Relaxed surfaces of ZrMgSc2As4 (I4/mmm)

Miller indices refer to the conventional cell with roughly a = 5.5 Å, c = 11.0 Å. A slab's termination, or an adsorbate's site, needn't be the most stable one. Unless it was free, the lattice is the bulk crystal's, which may come from another functional.

A (100) slab (16 As, 4 Mg, 8 Sc and 4 Zr atoms), relaxed in r2SCAN:
32
Lattice="5.4771 0 0 0 11.0266 0 0 0 23.2156" pbc="T T F"
As 2.739 0 7.254
As 0 2.692 7.439
As 2.739 5.513 7.4
As 0 8.335 7.439
Sc 2.739 2.733 7.607
Sc 2.739 8.294 7.607
Zr 0 0 7.713
Mg 0 5.513 7.682
Mg 2.739 0 10.054
Zr 2.739 5.513 10.094
Sc 0 2.786 10.204
Sc 0 8.241 10.204
As 0 0 10.29
As 2.739 2.796 10.253
As 2.739 8.23 10.253
As 0 5.513 10.369
As 2.739 0 12.847
As 2.739 5.513 12.926
As 0 2.717 12.963
Sc 2.739 2.727 13.011
As 0 8.309 12.963
Sc 2.739 8.299 13.011
Zr 0 0 13.122
Mg 0 5.513 13.161
Mg 2.739 0 15.534
Zr 2.739 5.513 15.502
Sc 0 2.781 15.609
Sc 0 8.246 15.609
As 0 0 15.816
As 2.739 2.821 15.776
As 2.739 8.205 15.776
As 0 5.513 15.961

A (001) slab (12 As, 3 Mg, 6 Sc and 3 Zr atoms), relaxed in r2SCAN with the first 8 atoms held:
24
Lattice="5.4771 0 0 0 5.4771 0 0 0 28.8207" pbc="T T F"
Zr 0 0 13.013
As 2.739 0 13.013
As 0 2.739 13.013
Mg 2.739 2.739 13.013
As 0 0 15.732
Sc 2.739 0 15.77
Sc 0 2.739 15.77
As 2.739 2.739 15.807
As 2.739 0 7.407
As 0 2.739 7.407
Mg 0 0 7.635
Zr 2.739 2.739 7.63
Sc 2.739 0 10.247
Sc 0 2.739 10.247
As 2.739 2.739 10.215
As 0 0 10.319
As 2.739 0 18.508
As 0 2.739 18.508
Zr 2.739 2.739 18.528
Mg 0 0 18.756
Sc 2.739 0 21.158
Sc 0 2.739 21.158
As 2.739 2.739 21.276
As 0 0 21.563
